Relaxed surfaces of GeV3O9 (P4/ncc)

Miller indices refer to the conventional cell with roughly a = 8.7 Å, c = 9.0 Å. A slab's termination, or an adsorbate's site, needn't be the most stable one. Unless it was free, the lattice is the bulk crystal's, which may come from another functional.

A (100) slab (4 Ge, 36 O and 12 V atoms), relaxed in r2SCAN+U with the first 32 atoms held:
52
Lattice="8.8908 0 0 0 9.2002 0 0 0 25.5054" pbc="T T F"
Ge 2.223 0 9.279
O 6.668 0.31 9.279
V 6.668 3.329 9.279
Ge 2.223 4.6 9.279
O 6.668 4.91 9.279
V 6.668 7.929 9.279
O 0.905 0.991 9.834
O 3.54 5.591 9.834
O 5.182 2.811 10.474
O 8.154 7.412 10.474
O 1.668 3.609 10.596
O 2.778 8.21 10.596
O 7.863 2.811 10.765
O 5.473 7.412 10.765
V 0.547 2.3 10.955
V 3.899 6.9 10.955
V 4.992 2.3 12.048
V 8.344 6.9 12.048
O 3.418 1.789 12.238
O 1.027 6.389 12.238
O 6.113 0.991 12.406
O 7.223 5.591 12.406
O 0.736 1.789 12.529
O 3.709 6.389 12.529
O 5.35 3.609 13.169
O 7.986 8.21 13.169
Ge 6.668 0 13.724
V 2.223 1.271 13.724
O 2.223 4.29 13.724
Ge 6.668 4.6 13.724
V 2.223 5.871 13.724
O 2.223 8.89 13.724
O 3.804 1.856 6.18
O 0.642 6.458 6.178
V 4.049 2.284 7.667
V 0.397 6.885 7.666
O 5.753 2.68 7.824
O 7.583 7.28 7.825
O 2.896 3.612 8.022
O 1.548 8.213 8.022
O 3.581 0.927 8.754
O 0.865 5.527 8.751
O 8.025 3.677 14.256
O 5.31 8.277 14.255
O 7.344 0.989 14.979
O 5.991 5.59 14.978
O 1.308 1.921 15.179
O 3.135 6.522 15.178
V 8.495 2.316 15.339
V 4.84 6.917 15.337
O 8.25 2.739 16.827
O 5.085 7.34 16.826

A (100) slab (4 Ge, 36 O and 12 V atoms), relaxed in r2SCAN+U with the first 16 atoms held:
52
Lattice="8.8908 0 0 0 9.2002 0 0 0 25.5054" pbc="T T F"
O 3.804 1.856 6.18
O 0.642 6.458 6.178
V 4.049 2.284 7.667
V 0.397 6.885 7.666
O 5.753 2.68 7.824
O 7.583 7.28 7.824
O 2.896 3.612 8.022
O 1.548 8.213 8.022
O 3.581 0.927 8.753
O 0.865 5.527 8.751
Ge 2.223 0 9.279
O 6.668 0.31 9.279
V 6.668 3.329 9.279
Ge 2.223 4.6 9.279
O 6.668 4.91 9.279
V 6.668 7.929 9.279
O 0.964 1.105 9.769
O 3.481 5.705 9.769
O 5.266 2.92 10.576
O 8.012 2.863 10.558
O 5.324 7.464 10.558
O 8.07 7.519 10.576
O 1.793 3.646 10.685
O 2.651 8.245 10.685
V 0.644 2.342 10.937
V 3.801 6.942 10.937
V 5.069 2.427 12.178
V 8.267 7.027 12.179
O 6.221 1.161 12.521
O 0.676 1.733 12.505
O 3.521 1.881 12.525
O 7.115 5.761 12.522
O 3.769 6.334 12.506
O 0.924 6.48 12.526
O 5.397 3.707 13.315
O 7.94 8.308 13.315
V 2.081 1.302 13.707
O 2.289 4.32 13.741
V 2.364 5.903 13.707
O 2.159 8.92 13.739
Ge 6.686 0.181 13.908
Ge 6.65 4.781 13.909
O 8.031 3.851 14.375
O 5.306 8.451 14.373
O 7.32 1.162 15.176
O 1.26 2.001 15.197
O 6.015 5.762 15.176
O 3.185 6.602 15.196
V 8.5 2.492 15.462
V 4.836 7.093 15.461
O 8.35 2.935 16.958
O 4.986 7.537 16.957

A (100) slab with H2O added as an adsorbate (4 Ge, 2 H, 37 O and 12 V atoms), relaxed in r2SCAN+U with the first 16 atoms held:
55
Lattice="8.8908 0 0 0 9.2002 0 0 0 25.5054" pbc="T T F"
O 3.804 1.856 6.18
O 0.642 6.458 6.178
V 4.049 2.284 7.667
V 0.397 6.885 7.666
O 5.753 2.68 7.824
O 7.583 7.28 7.824
O 2.896 3.612 8.022
O 1.548 8.213 8.022
O 3.581 0.927 8.753
O 0.865 5.527 8.751
Ge 2.223 0 9.279
O 6.668 0.31 9.279
V 6.668 3.329 9.279
Ge 2.223 4.6 9.279
O 6.668 4.91 9.279
V 6.668 7.929 9.279
O 0.941 1.091 9.754
O 3.459 5.685 9.847
O 8.089 7.496 10.537
O 5.27 2.914 10.582
O 8 2.856 10.577
O 5.331 7.451 10.566
O 1.786 3.606 10.662
O 2.664 8.277 10.696
V 0.636 2.32 10.93
V 3.8 6.961 10.979
V 8.331 6.958 12.112
V 5.127 2.361 12.164
O 1.001 6.412 12.343
O 6.28 1.073 12.416
O 0.707 1.704 12.503
O 3.582 1.815 12.54
O 7.199 5.662 12.471
O 3.773 6.453 12.568
O 5.527 3.583 13.348
O 8.011 8.225 13.273
V 2.126 1.234 13.672
O 2.403 4.334 13.722
O 2.149 8.851 13.734
Ge 6.755 0.116 13.817
V 2.309 5.914 13.762
Ge 6.723 4.736 13.881
O 5.365 8.44 14.331
O 8.147 3.916 14.479
O 7.388 1.149 15.055
H 0.209 5.287 15.144
O 6.115 5.741 15.134
O 0.743 6.111 15.119
O 1.333 1.967 15.174
O 3.31 6.579 15.25
V 8.573 2.425 15.444
V 4.939 7.076 15.442
H 1.097 6.282 16.001
O 5.142 7.529 16.936
O 8.434 2.789 16.966

A (100) slab with H2O added as an adsorbate (4 Ge, 2 H, 37 O and 12 V atoms), relaxed in r2SCAN+U with the first 16 atoms held:
55
Lattice="8.8908 0 0 0 9.2002 0 0 0 25.5054" pbc="T T F"
O 3.804 1.856 6.18
O 0.642 6.458 6.178
V 4.049 2.284 7.667
V 0.397 6.885 7.666
O 5.753 2.68 7.824
O 7.583 7.28 7.824
O 2.896 3.612 8.022
O 1.548 8.213 8.022
O 3.581 0.927 8.753
O 0.865 5.527 8.751
Ge 2.223 0 9.279
O 6.668 0.31 9.279
V 6.668 3.329 9.279
Ge 2.223 4.6 9.279
O 6.668 4.91 9.279
V 6.668 7.929 9.279
O 0.972 1.075 9.848
O 3.484 5.686 9.8
O 5.171 3.001 10.427
O 7.959 2.792 10.619
O 5.328 7.433 10.601
O 8.052 7.465 10.565
O 1.685 3.691 10.675
O 2.658 8.224 10.676
V 0.624 2.332 10.997
V 3.79 6.923 10.975
V 4.946 2.479 12.005
O 3.351 2.091 12.177
V 8.243 7.048 12.177
O 6.047 1.147 12.328
O 3.627 6.318 12.542
O 0.9 6.407 12.453
O 0.747 1.848 12.605
O 7.013 5.9 12.63
O 5.292 3.732 13.176
O 7.989 8.451 13.174
Ge 6.595 0.211 13.695
V 2.175 5.809 13.765
V 2.216 2.239 13.891
O 2.42 4.166 13.907
Ge 6.377 4.869 13.908
O 5.321 8.286 14.023
O 7.756 4.05 14.565
O 3.239 1.325 14.674
O 7.044 1.194 15.027
H 8.828 5.182 15.035
O 0.583 5.936 15.078
O 2.94 6.864 15.054
O 5.611 5.736 15.186
O 0.88 2.34 15.274
V 4.642 7.243 15.28
V 8.123 2.538 15.552
H 0.865 6.079 15.989
O 4.845 7.852 16.711
O 7.897 2.828 17.085

A (100) slab with H2O added as an adsorbate (4 Ge, 2 H, 37 O and 12 V atoms), relaxed in r2SCAN+U with the first 16 atoms held:
55
Lattice="8.8908 0 0 0 9.2002 0 0 0 25.5054" pbc="T T F"
O 3.804 1.856 6.18
O 0.642 6.458 6.178
V 4.049 2.284 7.667
V 0.397 6.885 7.666
O 5.753 2.68 7.824
O 7.583 7.28 7.824
O 2.896 3.612 8.022
O 1.548 8.213 8.022
O 3.581 0.927 8.753
O 0.865 5.527 8.751
Ge 2.223 0 9.279
O 6.668 0.31 9.279
V 6.668 3.329 9.279
Ge 2.223 4.6 9.279
O 6.668 4.91 9.279
V 6.668 7.929 9.279
O 0.938 1.099 9.731
O 3.454 5.682 9.863
O 8.091 7.504 10.533
O 5.273 2.906 10.589
O 7.997 2.85 10.581
O 5.327 7.457 10.559
O 1.783 3.601 10.66
O 2.66 8.286 10.7
V 0.635 2.313 10.922
V 3.798 6.969 10.984
V 8.326 6.958 12.106
V 5.131 2.353 12.171
O 0.997 6.424 12.342
O 6.285 1.07 12.424
O 7.2 5.653 12.449
O 0.717 1.666 12.483
O 3.587 1.794 12.553
O 3.784 6.488 12.579
O 7.997 8.213 13.279
O 5.533 3.577 13.351
V 2.131 1.164 13.646
O 2.404 4.403 13.738
O 2.134 8.777 13.719
Ge 6.761 0.119 13.831
V 2.313 5.98 13.781
Ge 6.736 4.734 13.869
O 5.366 8.469 14.372
O 8.169 3.92 14.458
O 7.42 1.159 15.05
O 1.366 1.947 15.132
O 6.129 5.746 15.116
O 0.739 6.156 15.141
H 0.217 5.327 15.161
O 3.328 6.605 15.281
V 8.613 2.431 15.415
V 4.961 7.08 15.464
H 1.098 6.311 16.025
O 8.496 2.803 16.937
O 5.183 7.503 16.964

A (100) slab with NH3 added as an adsorbate (4 Ge, 3 H, 1 N, 36 O and 12 V atoms), relaxed in r2SCAN+U with the first 16 atoms held:
56
Lattice="8.8908 0 0 0 9.2002 0 0 0 25.5054" pbc="T T F"
O 3.804 1.856 6.18
O 0.642 6.458 6.178
V 4.049 2.284 7.667
V 0.397 6.885 7.666
O 5.753 2.68 7.824
O 7.583 7.28 7.824
O 2.896 3.612 8.022
O 1.548 8.213 8.022
O 3.581 0.927 8.753
O 0.865 5.527 8.751
Ge 2.223 0 9.279
O 6.668 0.31 9.279
V 6.668 3.329 9.279
Ge 2.223 4.6 9.279
O 6.668 4.91 9.279
V 6.668 7.929 9.279
O 0.94 1.121 9.691
O 3.447 5.685 9.871
O 8.14 7.574 10.496
O 7.999 2.838 10.584
O 5.27 2.887 10.583
O 5.338 7.451 10.575
O 1.782 3.596 10.663
O 2.665 8.3 10.707
V 0.64 2.299 10.913
V 3.799 6.973 10.992
V 8.322 7.005 12.069
V 5.112 2.398 12.184
O 7.195 5.686 12.333
O 0.756 1.569 12.442
O 0.98 6.501 12.365
O 6.336 1.2 12.524
O 3.593 1.768 12.565
O 3.765 6.503 12.584
O 5.406 3.723 13.283
O 7.979 8.225 13.296
V 2.152 1.074 13.622
Ge 6.754 4.746 13.746
O 2.166 8.675 13.758
Ge 6.796 0.178 13.882
O 2.21 4.584 13.923
V 2.29 6.157 13.876
O 8.12 3.736 14.129
O 5.398 8.53 14.412
O 6.343 5.799 15.044
O 7.528 1.116 15.142
O 1.434 1.926 15.063
H 0.251 7.449 15.076
V 8.676 2.489 15.288
N 0.797 6.632 15.336
O 3.504 6.608 15.322
V 5.122 7.083 15.476
H 0.144 5.885 15.56
H 1.31 6.853 16.185
O 8.554 3.063 16.746
O 5.4 7.471 16.98

A (100) slab with NH3 added as an adsorbate (4 Ge, 3 H, 1 N, 36 O and 12 V atoms), relaxed in r2SCAN+U with the first 16 atoms held:
56
Lattice="8.8908 0 0 0 9.2002 0 0 0 25.5054" pbc="T T F"
O 3.804 1.856 6.18
O 0.642 6.458 6.178
V 4.049 2.284 7.667
V 0.397 6.885 7.666
O 5.753 2.68 7.824
O 7.583 7.28 7.824
O 2.896 3.612 8.022
O 1.548 8.213 8.022
O 3.581 0.927 8.753
O 0.865 5.527 8.751
Ge 2.223 0 9.279
O 6.668 0.31 9.279
V 6.668 3.329 9.279
Ge 2.223 4.6 9.279
O 6.668 4.91 9.279
V 6.668 7.929 9.279
O 0.94 1.124 9.681
O 3.444 5.685 9.877
O 8.143 7.578 10.494
O 7.996 2.833 10.584
O 5.271 2.888 10.585
O 5.336 7.453 10.572
O 1.779 3.596 10.662
O 2.664 8.303 10.709
V 0.639 2.296 10.909
V 3.799 6.976 10.995
V 8.318 7.01 12.068
V 5.11 2.404 12.185
O 7.19 5.691 12.328
O 0.753 1.554 12.433
O 0.973 6.506 12.373
O 6.331 1.206 12.528
O 3.589 1.771 12.566
O 3.766 6.512 12.588
O 5.404 3.729 13.282
O 7.972 8.228 13.295
V 2.151 1.066 13.611
Ge 6.756 4.751 13.741
O 2.159 8.666 13.756
Ge 6.794 0.184 13.884
O 2.204 4.601 13.927
V 2.293 6.174 13.885
O 8.118 3.728 14.104
O 5.399 8.538 14.426
O 1.442 1.933 15.044
O 6.35 5.801 15.042
O 7.542 1.119 15.139
H 0.197 7.406 15.054
V 8.684 2.495 15.272
N 0.804 6.646 15.35
O 3.512 6.61 15.335
V 5.13 7.084 15.484
H 0.215 5.866 15.63
H 1.315 6.951 16.173
O 8.571 3.088 16.723
O 5.413 7.464 16.988

A (100) slab with NH3 added as an adsorbate (4 Ge, 3 H, 1 N, 36 O and 12 V atoms), relaxed in r2SCAN+U with the first 16 atoms held:
56
Lattice="8.8908 0 0 0 9.2002 0 0 0 25.5054" pbc="T T F"
O 3.804 1.856 6.18
O 0.642 6.458 6.178
V 4.049 2.284 7.667
V 0.397 6.885 7.666
O 5.753 2.68 7.824
O 7.583 7.28 7.824
O 2.896 3.612 8.022
O 1.548 8.213 8.022
O 3.581 0.927 8.753
O 0.865 5.527 8.751
Ge 2.223 0 9.279
O 6.668 0.31 9.279
V 6.668 3.329 9.279
Ge 2.223 4.6 9.279
O 6.668 4.91 9.279
V 6.668 7.929 9.279
O 0.974 1.08 9.849
O 3.482 5.681 9.812
O 5.159 2.974 10.405
O 8.102 7.503 10.543
O 7.959 2.79 10.615
O 5.331 7.442 10.604
O 1.679 3.692 10.677
O 2.651 8.224 10.676
V 0.621 2.331 11.001
V 3.79 6.929 10.978
V 4.909 2.5 11.995
O 3.33 2.057 12.165
V 8.241 7.071 12.159
O 6.078 1.255 12.416
O 6.992 5.922 12.525
O 3.612 6.35 12.545
O 0.734 1.835 12.61
O 0.87 6.433 12.561
O 5.14 3.847 13.091
O 7.965 8.45 13.186
Ge 6.597 0.238 13.733
Ge 6.371 4.856 13.781
V 2.194 5.808 13.823
V 2.19 2.234 13.892
O 2.401 4.163 13.922
O 5.313 8.313 14.011
O 7.713 3.878 14.247
O 3.197 1.301 14.676
O 7.093 1.124 15.115
O 5.795 5.756 15.138
O 3.064 6.813 15.096
H 8.772 5.31 15.151
O 0.875 2.39 15.294
N 0.692 5.898 15.333
V 4.753 7.217 15.283
V 8.1 2.589 15.463
H 0.384 6.852 15.494
H 1.109 5.58 16.203
O 4.997 7.824 16.712
O 7.794 3.11 16.923

A (100) slab (4 Ge, 36 O and 12 V atoms), relaxed in r2SCAN+U with the first 16 atoms held:
52
Lattice="8.8908 0 0 0 9.2002 0 0 0 25.5054" pbc="T T F"
O 3.804 1.856 6.18
O 0.642 6.458 6.178
V 4.049 2.284 7.667
V 0.397 6.885 7.666
O 5.753 2.68 7.824
O 7.583 7.28 7.824
O 2.896 3.612 8.022
O 1.548 8.213 8.022
O 3.581 0.927 8.753
O 0.865 5.527 8.751
Ge 2.223 0 9.279
O 6.668 0.31 9.279
V 6.668 3.329 9.279
Ge 2.223 4.6 9.279
O 6.668 4.91 9.279
V 6.668 7.929 9.279
O 0.944 1.109 9.719
O 3.453 5.703 9.832
O 8.159 7.593 10.436
O 5.326 2.885 10.635
O 8.026 2.852 10.574
O 5.373 7.386 10.609
O 1.811 3.603 10.672
O 2.767 8.342 10.699
V 0.66 2.312 10.921
V 3.813 6.947 10.994
V 8.442 7.101 12.019
O 1.155 6.73 12.162
V 5.196 2.505 12.269
O 7.41 5.726 12.386
O 0.82 1.62 12.468
O 3.719 6.428 12.582
O 6.449 1.378 12.677
O 3.672 1.856 12.701
O 8.086 8.358 13.174
O 5.478 3.904 13.251
V 2.208 1.188 13.663
Ge 6.867 4.865 13.803
V 2.274 6.839 13.908
O 2.109 8.734 13.924
Ge 6.998 0.278 13.951
O 8.108 3.704 14.166
O 5.6 8.668 14.519
O 1.181 5.986 14.67
O 1.658 2.227 14.993
O 6.406 5.883 15.095
O 7.855 1.109 15.206
O 3.621 6.851 15.242
V 8.829 2.602 15.341
V 5.247 7.21 15.548
O 8.697 3.142 16.802
O 5.44 7.525 17.077
